Relaxed structures: amorphous SiO2/HfO2 with an oxide layer of 50% V and 50% Yb

Each slab has the added oxide between SiO2 below and HfO2 above. Learned potentials melted, quenched and relaxed it. DFT then relaxed only its middle, for up to 12 steps.

A slab (Hf24O112Si24V4Yb4), relaxed in r2SCAN:
168
Lattice="10.5 0 0 0 10.5 0 0 0 30" pbc="T T F"
O 8.393 4.509 5.373
O 8.244 7.063 5.363
O 7.973 9.884 5.448
O 0.347 5.81 5.584
O 7.394 2.097 5.715
O 5.726 4.216 5.848
O 3.001 4.612 5.877
Si 9.213 5.822 5.899
O 9.852 1.128 6.051
Si 8.248 0.815 6.224
Si 7.237 3.66 6.152
Si 8.273 8.459 6.205
O 0.649 3.451 6.295
Si 1.443 4.853 6.388
O 4.195 2.248 6.484
Si 4.308 3.884 6.571
O 9.821 8.393 6.641
Si 0.405 1.994 6.932
O 1.873 1.411 7.182
O 9.158 5.789 7.526
O 1.326 9.439 7.451
Si 3.43 1.327 7.572
O 7.431 8.527 7.62
O 3.8 10.243 7.677
O 7.784 0.582 7.778
O 7.485 3.846 7.765
O 1.698 5.361 7.918
Si 0.031 8.687 8.044
O 4.382 4.26 8.175
O 3.086 7.684 8.239
O 10.147 2.132 8.327
Si 2.68 9.255 8.299
Si 8.338 4.94 8.623
Si 7.905 9.722 8.658
Si 1.965 6.646 8.857
O 0.535 7.417 8.914
O 3.798 1.893 9.044
O 9.495 9.501 8.988
Si 4.216 3.385 9.546
O 7.541 6.039 9.559
O 9.286 4.106 9.691
Si 9.961 2.607 9.847
O 6.821 9.777 9.805
O 2.236 9.593 9.869
O 2.329 6.221 10.341
O 5.6 3.433 10.377
O 8.936 1.526 10.487
O 3.02 3.917 10.506
O 0.857 2.557 10.706
Si 7.468 6.535 11.11
Si 6.438 9.544 11.346
Si 1.889 9.243 11.423
Si 2.239 2.917 11.535
O 6.617 7.896 11.528
O 8.987 6.801 11.63
O 4.927 10.07 11.617
O 3.502 1.887 11.724
O 0.362 8.72 11.735
Si 6.195 3.687 11.862
O 6.681 5.316 11.878
Si 2.455 6.543 11.902
O 2.898 8.081 11.944
Si 8.331 1.365 11.997
O 7.374 2.661 12.144
O 7.499 10.455 12.17
O 2.286 10.446 12.405
Si 3.862 0.5 12.478
Si 10.209 7.428 12.488
O 0.968 6.352 12.619
O 3.373 5.714 12.894
O 9.506 1.459 13.038
O 1.751 3.325 13.051
O 5.237 3.705 13.139
Yb 5.301 5.573 13.869
O 4.342 0.586 13.968
O 9.685 7.59 14.031
Yb 0.559 1.778 14.228
O 7.376 5.962 14.385
O 10.029 4.87 14.54
Yb 1.955 5.02 14.573
O 0.638 10.177 14.573
V 8.946 6.183 14.905
O 2.352 7.932 15.414
O 6.934 1.059 15.487
O 3.907 5.582 15.493
O 9.495 2.37 15.766
V 1.61 9.49 15.755
Yb 4.952 0.219 15.895
O 1.442 3.146 15.891
O 4.983 8.611 16.025
O 2.675 0.295 16.263
V 8.195 1.417 16.511
O 8.893 5.882 16.583
Hf 3.857 7.222 16.628
Hf 10.152 4.177 16.657
O 4.326 2.185 16.824
O 1.089 5.578 16.792
O 0.632 9.182 17.075
O 8.835 10.479 17.136
Hf 2.437 2.221 17.457
O 6.046 4.358 17.511
O 7.632 2.441 17.814
O 5.944 0.379 18.345
O 5.319 6.899 18.268
Hf 5.555 2.454 18.395
O 2.84 7.244 18.405
O 1.313 0.889 18.458
O 9.895 3.669 18.506
O 2.123 3.985 18.609
Hf 10.033 9.738 18.658
Hf 1.294 6.033 18.794
O 10.398 7.532 18.799
V 6.008 5.387 18.881
O 3.641 1.887 19.302
O 7.748 5.278 19.312
O 4.799 4.051 19.466
O 8.968 0.951 19.627
O 8.384 8.883 19.6
Hf 8.627 2.87 19.84
Hf 7.008 10.45 19.944
Hf 8.933 6.837 20.049
Hf 2.396 0.481 20.12
Hf 4.166 7.527 20.108
O 6.645 2.15 20.243
O 3.35 9.291 20.161
O 0.687 9.781 20.315
Hf 2.976 3.785 20.423
O 0.028 5.584 20.466
O 2.596 5.894 20.591
O 5.524 6.039 20.576
O 5.915 9.062 20.844
O 1.757 2.19 20.999
O 7.737 6.51 21.638
O 9.327 3.29 21.776
O 9.933 7.616 21.767
O 4.272 3.947 22.084
O 4.29 0.568 22.244
O 6.903 0.566 22.193
O 9.61 0.67 22.222
O 6.8 4.012 22.203
O 4.34 7.417 22.208
Hf 0.197 9.477 22.158
O 1.518 4.04 22.427
Hf 0.848 6.036 22.41
Hf 5.78 2.294 22.58
Hf 5.886 5.827 22.61
Hf 0.448 2.238 22.687
O 1.59 0.381 22.751
Hf 5.687 9.507 22.922
O 1.612 7.985 22.957
Hf 8.461 7.249 23.281
O 6.485 7.775 23.411
Hf 8.372 3.941 23.605
O 9.765 5.673 23.617
Hf 3.066 4.043 23.729
O 9.2 9.148 23.72
Hf 8.24 0.627 23.758
Hf 3.165 0.763 23.89
Hf 3.306 7.389 23.866
O 4.413 2.364 24.12
O 7.134 2.379 24.088
O 7.335 5.614 24.107
O 4.491 5.655 24.129
O 9.609 2.297 24.239
O 2.036 5.798 24.171
O 1.935 2.373 24.292
O 3.867 9.344 24.315
O 6.624 10.184 24.497

A slab (Hf24O112Si24V4Yb4), relaxed in r2SCAN:
168
Lattice="10.5 0 0 0 10.5 0 0 0 30" pbc="T T F"
O 4.413 2.258 5.488
O 3.94 5.146 5.538
O 2.058 3.404 5.677
O 4.41 7.723 5.792
O 2.868 0.084 5.949
O 1.858 6.798 5.947
O 5.436 10.142 5.879
Si 3.628 3.621 6.022
O 9.622 7.086 5.996
Si 4.308 0.776 6.237
O 0.536 1.276 6.185
O 7.02 7.79 6.154
Si 3.434 6.524 6.274
Si 5.616 8.594 6.443
O 0.703 9.109 6.366
O 10.113 3.799 6.517
Si 0.883 2.815 6.606
O 7.891 5.193 6.627
Si 0.564 7.515 6.624
Si 8.194 6.815 6.747
Si 1.424 10.497 6.685
O 8.135 2.381 7.339
Si 8.693 3.921 7.291
O 3.928 3.719 7.611
O 4.317 1.161 7.828
O 3.536 6.479 7.884
O 1.507 2.741 8.122
O 5.439 8.671 8.06
O 0.491 7.145 8.22
O 1.609 0.13 8.307
O 8.406 7.182 8.328
O 6.822 0.281 8.356
Si 7.302 1.797 8.623
Si 4.563 2.6 8.565
O 6.127 2.892 8.663
O 8.848 4.271 8.851
Si 1.221 1.483 9.109
Si 6.03 9.64 9.21
O 10.112 1.521 9.27
Si 9.74 7.282 9.267
Si 3.992 6.425 9.442
O 5.565 5.974 9.634
O 3.881 2.764 10.022
O 7.786 1.878 10.147
O 9.768 8.692 10.1
O 4.826 10.211 10.121
O 3.081 5.291 10.171
O 6.999 8.8 10.192
O 3.839 7.799 10.338
Si 9.03 4.623 10.396
O 9.755 6.083 10.394
Si 9.304 1.857 10.628
O 1.676 1.156 10.663
O 7.551 4.615 10.982
O 9.764 3.345 11.141
Si 3.63 4.029 11.053
Si 6.2 5.457 11.065
Si 4.268 9.118 11.198
Si 9.595 9.459 11.536
O 9.372 0.583 11.6
O 5.052 4.523 11.706
Si 6.905 8.309 11.752
Si 1.713 0.163 11.948
O 6.695 6.734 11.93
O 3.032 9.737 11.984
O 2.664 3.602 12.232
O 0.587 9.465 12.193
O 5.484 8.913 12.274
O 8.348 8.79 12.358
O 1.761 0.942 13.368
Yb 2.35 2.877 14.078
O 6.571 4.381 14.232
O 2.118 7.656 14.241
O 4.203 10.395 14.562
O 1.382 4.84 14.804
Yb 2.181 9.742 14.784
O 4.127 5.799 14.989
V 2.469 6.241 15.097
O 4.134 3.057 15.27
O 0.515 2.524 15.441
V 5.624 4.178 15.498
O 5.61 8.175 15.753
Si 4.838 9.592 15.794
O 0.373 10.396 16.033
V 0.663 4.053 16.433
O 2.559 1.26 16.518
O 6.288 2.869 16.477
O 3.375 9.168 16.552
O 5.73 0.113 16.703
O 2.528 6.719 16.737
V 0.877 1.286 16.836
Hf 4.633 1.827 16.906
O 9.887 5.024 16.909
O 5.891 5.377 16.879
Hf 4.585 6.942 16.929
O 2.239 4.14 17.123
O 0.214 2.819 17.835
O 4.466 3.177 18.476
O 4.66 8.235 18.523
O 0.857 0.518 18.577
O 4.328 0.614 18.674
O 7.899 3.264 18.745
O 0.798 8.406 18.718
O 8.071 8.428 18.704
O 8.126 0.498 18.823
O 7.902 5.727 18.8
O 4.374 5.759 18.772
Yb 2.714 9.515 18.768
Hf 6.264 4.456 18.934
Yb 6.318 9.72 18.876
Hf 9.537 4.481 18.99
O 0.956 5.436 19.027
Hf 2.774 4.534 19.066
Hf 9.66 9.532 19.171
Hf 7.916 1.848 20.234
O 2.535 2.899 20.165
Hf 0.914 1.669 20.335
Hf 4.427 1.777 20.282
O 9.812 2.916 20.344
Hf 0.947 7.047 20.284
Hf 4.521 7.112 20.342
Hf 7.925 7.094 20.291
O 6.099 2.966 20.385
O 2.747 8.099 20.362
O 6.218 8.202 20.538
O 2.636 0.408 20.709
O 6.145 0.485 20.678
O 6.154 5.626 20.672
O 9.611 5.652 20.716
O 9.691 8.174 20.651
O 9.796 0.358 20.758
O 2.771 5.63 20.787
O 0.936 1.543 22.381
O 4.438 1.541 22.379
O 7.938 1.541 22.379
O 0.936 6.794 22.389
O 4.436 6.792 22.383
O 7.941 6.79 22.386
O 0.939 4.268 22.581
O 4.438 4.267 22.58
O 7.94 4.266 22.579
O 0.939 9.516 22.578
O 4.439 9.515 22.576
O 7.943 9.514 22.578
Hf 2.689 0.13 22.864
Hf 6.191 0.129 22.863
Hf 9.69 0.13 22.865
Hf 2.688 5.382 22.872
Hf 6.19 5.379 22.87
Hf 9.689 5.382 22.873
Hf 0.938 2.794 23.967
Hf 4.438 2.792 23.965
Hf 7.939 2.792 23.965
Hf 0.939 8.046 23.971
Hf 4.44 8.045 23.968
Hf 7.941 8.044 23.969
O 2.691 1.499 24.335
O 6.189 1.5 24.333
O 9.686 1.498 24.338
O 9.687 6.749 24.347
O 2.694 6.75 24.343
O 6.186 6.751 24.338
O 2.688 3.94 24.395
O 6.189 3.94 24.393
O 9.689 3.939 24.395
O 2.688 9.192 24.391
O 6.191 9.192 24.39
O 9.691 9.191 24.394

A slab (Hf24O112Si24V4Yb4), relaxed in r2SCAN:
168
Lattice="10.5 0 0 0 10.5 0 0 0 30" pbc="T T F"
O 0.461 9.756 5.386
O 0.655 1.933 5.491
O 9.621 7.134 5.581
O 3.019 0.403 5.819
O 9.746 4.379 5.885
Si 1.363 0.512 5.995
Si 9.87 8.713 6.079
O 8.379 9.39 6.069
Si 10.28 2.947 6.476
Si 9.252 5.818 6.529
O 5.738 10.232 6.499
O 7.651 5.815 6.934
O 3.642 8.702 6.937
Si 4.124 10.233 6.876
O 8.962 2.128 7.014
O 4.944 6.432 7.012
Si 7.14 9.61 7.126
O 2.16 6.698 7.475
O 0.056 8.493 7.532
O 1.25 0.537 7.612
Si 3.674 7.267 7.648
Si 6.43 6.566 7.727
O 0.745 3.134 7.792
O 6.796 8.162 7.79
O 10.139 5.967 7.885
Si 0.728 7.141 8.128
O 7.773 0.113 8.24
O 4.055 0.388 8.37
Si 8.644 1.46 8.466
Si 0.999 1.764 8.648
O 7.687 2.59 9.146
O 6.143 5.999 9.249
O 3.961 7.389 9.243
O 10.043 1.347 9.292
O 2.242 1.726 9.65
O 0.686 7.328 9.737
Si 3.448 0.632 9.875
Si 5.316 7.131 10.17
O 5.947 8.618 10.513
Si 7.732 3.356 10.55
O 7.961 4.958 10.612
O 2.89 9.83 10.656
O 1.671 5.232 10.801
O 4.546 1.28 10.9
O 3.644 3.668 10.983
Si 0.974 6.639 11.168
O 8.973 2.746 11.333
O 6.32 3.144 11.272
O 7.974 7.438 11.441
O 8.328 10.022 11.468
Si 4.818 2.726 11.578
Si 7.279 5.999 11.646
O 5.636 6.259 11.572
Si 7.167 8.86 11.633
O 0.478 9.736 11.588
Si 2.233 4.03 11.686
O 1.129 2.845 11.798
O 2 7.633 11.917
Si 2.008 9.277 11.931
O 10.256 6.208 12.192
Si 10.139 2.631 12.411
Si 9.676 10.144 12.448
O 9.948 1.162 13.015
O 7.785 5.463 13.149
O 6.58 9.002 13.118
O 4.734 2.994 13.195
O 2.567 4.496 13.222
Si 9.493 5.418 13.386
O 2.479 9.701 13.398
O 9.899 3.843 13.469
O 9.49 9.239 13.764
Si 3.872 4.069 14.084
O 4.63 5.413 14.656
O 9.63 6.001 14.846
Yb 7.745 9.043 14.786
Yb 6.713 5.104 15.339
O 3.54 3.297 15.44
Yb 2.474 9.119 15.386
O 6.921 2.987 15.613
O 7.062 7.203 15.686
O 1.907 7.104 15.815
O 3.769 0.167 16.088
O 9.021 1.353 16.133
O 6.8 10.446 16.12
O 1.359 1.803 16.328
O 4.284 8.225 16.398
Hf 3.66 6.309 16.527
Yb 0.248 5.933 16.595
V 7.197 1.705 16.66
Hf 3.416 1.919 16.77
V 10.341 2.005 17.083
O 5.45 5.39 17.131
O 2.165 4.962 17.225
O 8.208 5.364 17.188
O 9.197 7.819 17.174
V 7.704 7.102 17.325
O 5.376 1.56 17.403
Hf 5.276 9.9 17.39
O 10.153 3.664 17.498
O 1.562 9.588 17.505
O 6.529 8.379 17.984
O 7.777 2.229 18.161
O 0.051 1.098 18.564
O 2.9 1.254 18.652
O 3.598 6.502 18.707
O 0.143 5.962 18.838
O 3.789 9.369 18.916
V 2.17 10.007 18.98
Hf 8.662 4.817 19.233
Hf 2.059 4.975 19.213
Hf 5.441 5.203 19.151
O 7.23 6.486 19.153
O 6.725 10.479 19.224
O 3.879 3.841 19.323
O 6.78 3.886 19.692
Hf 7.066 8.651 19.987
O 1.652 8.682 20.096
Hf 7.163 1.802 20.154
O 9.112 3.204 20.213
O 1.522 3.311 20.195
O 9.042 8.598 20.206
Hf 0.007 1.867 20.426
Hf 3.388 2.185 20.398
Hf 10.468 7.342 20.426
Hf 3.683 7.679 20.45
O 1.834 0.761 20.819
O 5.225 1.474 20.758
O 1.897 6.213 20.831
O 5.298 8.671 20.828
O 8.784 0.81 20.899
O 9.081 5.901 20.865
O 4.965 6.071 20.852
O 0.04 2.057 22.493
O 3.537 2.059 22.491
O 7.039 2.06 22.491
O 0.043 7.31 22.487
O 3.541 7.309 22.488
O 7.043 7.31 22.488
O 0.037 4.782 22.687
O 3.541 4.782 22.686
O 7.038 4.782 22.686
O 0.04 10.031 22.687
O 3.539 10.032 22.683
O 7.042 10.034 22.685
Hf 1.789 0.646 22.975
Hf 5.291 0.646 22.973
Hf 8.791 0.647 22.976
Hf 1.789 5.896 22.971
Hf 5.29 5.897 22.972
Hf 8.787 5.896 22.973
Hf 0.038 3.31 24.077
Hf 3.539 3.309 24.075
Hf 7.037 3.31 24.075
Hf 0.04 8.557 24.074
Hf 3.539 8.56 24.073
Hf 7.041 8.56 24.073
O 1.79 2.014 24.448
O 5.289 2.013 24.445
O 8.791 2.015 24.448
O 1.789 7.264 24.442
O 5.292 7.266 24.443
O 8.79 7.265 24.444
O 1.789 4.455 24.498
O 5.289 4.456 24.5
O 8.786 4.455 24.501
O 1.79 9.705 24.501
O 5.289 9.706 24.497
O 8.789 9.707 24.502

A slab (Hf24O112Si24V4Yb4), relaxed in r2SCAN:
168
Lattice="10.5 0 0 0 10.5 0 0 0 30" pbc="T T F"
O 3.448 8.718 5.395
O 0.634 7.739 5.549
O 6.03 9.548 5.524
O 8.596 8.468 5.883
O 4.009 0.845 5.991
Si 2.166 7.961 6.12
Si 4.506 9.771 6.106
O 7.993 0.663 6.156
O 9.42 3.087 6.274
O 2.666 6.396 6.347
Si 7.485 9.611 6.297
O 9.349 5.873 6.366
Si 9.773 7.464 6.439
O 10.472 0.589 6.54
O 3.148 3.468 6.458
Si 9.185 1.55 6.834
Si 3.411 1.947 7.053
Si 9.834 4.478 7.08
Si 2.521 4.906 7.055
O 0.948 4.583 7.228
O 1.863 9.152 7.235
Si 1.078 0.036 7.596
O 2.069 1.305 7.712
O 4.611 9.432 7.703
O 7.209 9.273 7.86
O 10.144 7.732 8.016
O 8.902 1.745 8.434
O 4.399 2.02 8.351
O 3.348 5.159 8.412
O 9.188 4.302 8.568
Si 5.838 8.989 8.658
O 0.243 10.16 8.936
O 5.655 7.423 9.046
Si 10.126 8.685 9.34
Si 9.094 2.962 9.488
Si 4.09 1.934 9.943
Si 3.467 4.855 10.008
O 5.854 9.879 10.022
O 8.68 8.845 10.116
O 3.203 3.257 10.241
O 0.572 7.852 10.35
O 7.772 3.038 10.366
O 3.568 0.463 10.495
O 10.331 2.774 10.527
O 4.865 5.526 10.569
Si 5.402 7.058 10.611
O 5.402 2.232 10.798
O 2.39 5.524 10.979
Si 4.613 9.832 11.103
O 4.311 8.207 11.16
O 6.831 7.271 11.37
Si 6.732 2.673 11.511
Si 8.053 8.344 11.561
Si 0.404 7.786 11.959
Si 0.197 2.643 12.113
O 9.333 7.77 12.341
O 0.626 1.117 12.453
O 7.153 1.491 12.539
O 1.273 3.77 12.545
O 6.69 3.968 12.504
Si 1.929 5.262 12.519
O 1.272 9.066 12.454
O 7.547 9.49 12.569
O 5.09 10.308 12.579
O 0.847 6.438 12.66
O 9.354 2.896 13.013
Si 6.585 0.12 13.171
Si 1.081 10.363 13.382
V 8 3.801 13.699
O 2.995 5.5 13.712
O 8.626 5.316 13.927
O 2.494 0.281 14.09
O 0.081 9.865 14.583
O 6.458 0.176 14.782
O 1.618 2.512 15.081
O 7.386 3.118 15.14
O 0.773 5.505 15.057
O 4.302 7.576 15.396
Si 2.401 1.128 15.509
O 7.004 6.487 15.481
Hf 2.771 6.206 15.583
V 0.877 3.941 15.845
O 1.71 8.116 15.825
Yb 9.115 6.113 15.905
Yb 4.887 9.636 15.901
O 4.527 5.188 16.068
O 3.879 1.057 16.162
V 0.521 9.239 16.235
V 5.61 6.605 16.349
O 9.747 4.041 16.399
O 1.434 0.335 16.522
O 8.898 0.687 16.536
Hf 7.208 1.545 16.508
O 9.652 8.066 16.49
O 2.151 4.439 16.806
O 5.755 8.194 17.257
O 6.036 0.146 17.471
O 2.968 6.407 17.913
O 5.619 2.601 18.035
O 8.252 6.077 18.012
O 8.14 2.464 18.117
O 0.408 9.346 18.116
O 3.499 9.533 18.11
O 3.015 2.476 18.207
Yb 4.159 4.289 18.201
O 5.572 6.021 18.189
O 0.246 6.103 18.215
O 0.294 2.44 18.325
Hf 4.245 0.965 18.41
Hf 9.484 0.817 18.506
O 8.414 9.511 18.459
Yb 9.514 4.227 18.586
Hf 9.45 7.766 18.622
Hf 4.2 7.761 18.686
Hf 1.695 2.584 19.746
Hf 6.806 2.618 19.747
Hf 6.919 5.979 19.746
Hf 1.603 6.067 19.689
O 2.726 4.422 19.771
Hf 1.703 9.591 19.765
Hf 6.974 9.63 19.788
O 2.797 0.759 19.933
O 8.02 0.882 20.008
O 7.966 4.287 20.004
O 7.976 7.699 20.048
O 5.489 0.748 20.084
O 2.739 7.825 20.058
O 0.27 0.634 20.175
O 0.317 4.316 20.245
O 5.473 4.287 20.167
O 0.237 7.828 20.217
O 5.513 7.91 20.161
O 6.658 2.546 21.849
O 1.408 2.556 21.848
O 1.411 6.044 21.843
O 6.66 6.048 21.846
O 1.41 9.547 21.847
O 6.661 9.542 21.848
O 4.133 2.545 22.042
O 9.381 2.55 22.039
O 4.135 6.045 22.039
O 9.384 6.048 22.036
O 4.135 9.544 22.039
O 9.386 9.551 22.042
Hf 5.249 0.795 22.333
Hf 10.499 0.801 22.332
Hf 0.001 4.299 22.329
Hf 5.25 4.297 22.332
Hf 0.002 7.797 22.327
Hf 5.253 7.795 22.332
Hf 2.664 2.547 23.43
Hf 7.915 2.547 23.432
Hf 2.665 6.045 23.428
Hf 7.918 6.046 23.429
Hf 2.666 9.544 23.43
Hf 7.916 9.545 23.431
O 1.372 0.802 23.801
O 6.622 0.796 23.802
O 1.373 4.303 23.805
O 6.624 4.299 23.802
O 1.374 7.796 23.799
O 6.625 7.797 23.806
O 3.812 0.793 23.855
O 9.062 0.798 23.857
O 3.815 4.295 23.856
O 9.065 4.298 23.855
O 3.814 7.795 23.856
O 9.066 7.796 23.852

A slab (Hf24O112Si24V4Yb4), relaxed in r2SCAN:
168
Lattice="10.5 0 0 0 10.5 0 0 0 29" pbc="T T F"
O 6.463 9.793 5.013
O 0.962 0.732 5.067
O 8.982 10.395 5.074
O 3.79 0.089 5.295
O 9.45 2.54 5.315
O 8.366 7.775 5.251
O 7.145 3.904 5.394
O 9.337 5.275 5.624
Si 7.912 9.303 5.593
Si 9.97 1.032 5.675
O 4.889 5.607 5.698
O 4.597 8.189 5.742
Si 2.286 0.317 5.931
O 4.737 3.018 5.938
Si 5.062 9.721 5.852
Si 8.681 3.822 5.962
Si 5.747 4.28 6.129
Si 9.066 6.73 6.306
Si 4.341 6.861 6.603
O 0.046 7.358 6.636
O 1.889 9.407 6.643
O 2.49 1.681 6.805
O 2.732 6.909 6.948
Si 3.699 2.698 7.127
Si 1.471 7.931 7.2
O 7.829 9.237 7.226
O 9.979 0.842 7.291
O 5.452 10.163 7.391
O 8.748 3.639 7.582
O 8.011 6.479 7.566
O 3.157 4.156 7.668
O 6.177 4.528 7.68
O 5.326 6.929 7.912
O 4.516 2.015 8.346
O 0.675 4.201 8.306
Si 6.609 5.971 8.287
Si 6.807 9.943 8.281
O 7.806 0.639 8.838
Si 9.437 0.896 8.822
O 1.328 8.245 8.791
Si 9.697 3.811 8.865
Si 2.149 4.046 8.941
O 2.659 0.033 9.263
Si 3.457 1.424 9.51
O 9.674 2.343 9.544
O 2.288 2.555 9.573
O 6.465 9.11 9.602
O 10.4 10.337 9.58
Si 1.36 9.589 9.722
O 9.261 5.013 9.857
O 6.765 5.679 9.858
O 2.552 5.04 10.157
Si 8.127 5.748 10.755
O 4.231 1.377 10.969
O 8.092 7.445 10.957
Si 6.76 8.479 11.042
O 1.569 9.2 11.251
O 5.341 7.774 11.424
Si 2.938 4.845 11.72
O 4.394 5.449 12.113
O 2.947 3.303 12.185
O 8.239 5.34 12.277
O 7.212 9.302 12.338
Si 3.751 1.946 12.411
O 1.822 5.59 12.62
Si 4.895 6.882 12.701
Yb 1.95 9.372 13.214
O 2.905 0.866 13.273
Yb 8.23 7.217 13.285
O 3.493 7.504 13.378
O 4.907 2.181 13.578
O 6.15 6.829 13.713
Si 2.179 6.552 13.879
O 0.132 10.409 13.928
O 1.035 7.619 14.117
O 7.395 1.682 14.322
Yb 6.938 10.171 14.275
O 6.332 4.177 14.508
Si 6.15 2.59 14.615
O 8.501 8.835 14.65
O 4.911 10.009 14.703
O 2.715 5.626 15.121
Hf 3.766 0.909 15.211
V 0.462 0.025 15.549
O 0.457 4.251 15.529
O 8.115 6.488 15.454
O 2.192 10.203 15.534
V 6.62 5.518 15.603
O 2.716 2.691 15.692
V 2.003 4.223 15.965
O 5.44 2.122 16.065
O 0.003 1.517 16.163
O 5.255 6.25 16.256
Hf 8.388 8.254 16.486
O 10.25 9.211 16.57
O 6.927 9.614 16.698
O 7.014 4.759 17.081
O 1.845 4.381 17.789
O 4.345 0.384 17.959
O 6.988 7.488 18.035
O 4.439 4.015 18.11
O 9.567 7.36 18.126
O 1.489 0.29 18.192
Yb 0.191 2.085 18.238
Hf 5.419 2.223 18.168
O 1.61 7.441 18.193
O 9.771 4.074 18.276
Hf 5.613 5.791 18.321
O 4.509 7.587 18.299
O 9.307 0.23 18.371
Hf 5.779 9.253 18.385
Hf 0.456 5.743 18.545
Hf 0.475 9.114 18.56
O 6.832 0.762 18.994
O 6.825 3.169 19.056
Hf 2.985 0.452 19.595
O 1.866 2.327 19.623
Hf 3.041 3.964 19.618
V 8.305 0.273 19.745
Hf 8.374 4.03 19.693
Hf 8.242 7.376 19.691
Hf 3.055 7.478 19.683
O 7.127 5.691 19.758
O 7.233 9.159 19.876
O 4.358 2.156 20.007
O 1.853 5.642 19.969
O 1.928 9.173 20.008
O 9.268 2.061 20.067
O 4.389 5.705 20.077
O 4.429 9.313 20.109
O 9.67 5.792 20.162
O 9.662 9.129 20.159
O 3.21 0.439 21.767
O 8.463 0.445 21.753
O 3.211 3.928 21.774
O 8.464 3.94 21.753
O 3.213 7.426 21.766
O 8.466 7.438 21.75
O 5.737 7.437 21.947
O 0.488 0.441 21.962
O 5.734 0.44 21.95
O 0.489 3.939 21.965
O 5.736 3.938 21.956
O 0.492 7.441 21.957
Hf 9.873 2.191 22.244
Hf 9.874 5.691 22.241
Hf 4.62 9.187 22.244
Hf 9.876 9.19 22.242
Hf 4.616 2.188 22.252
Hf 4.619 5.687 22.251
Hf 7.204 0.441 23.335
Hf 7.208 3.941 23.338
Hf 7.207 7.44 23.333
Hf 1.956 0.436 23.353
Hf 1.954 3.936 23.358
Hf 1.956 7.436 23.351
O 3.247 2.181 23.731
O 8.495 2.194 23.71
O 3.246 5.685 23.726
O 8.496 5.694 23.705
O 3.248 9.182 23.714
O 8.495 9.191 23.703
O 0.804 2.188 23.782
O 6.056 2.19 23.772
O 0.803 5.691 23.778
O 6.056 5.694 23.772
O 0.805 9.188 23.779
O 6.056 9.19 23.765
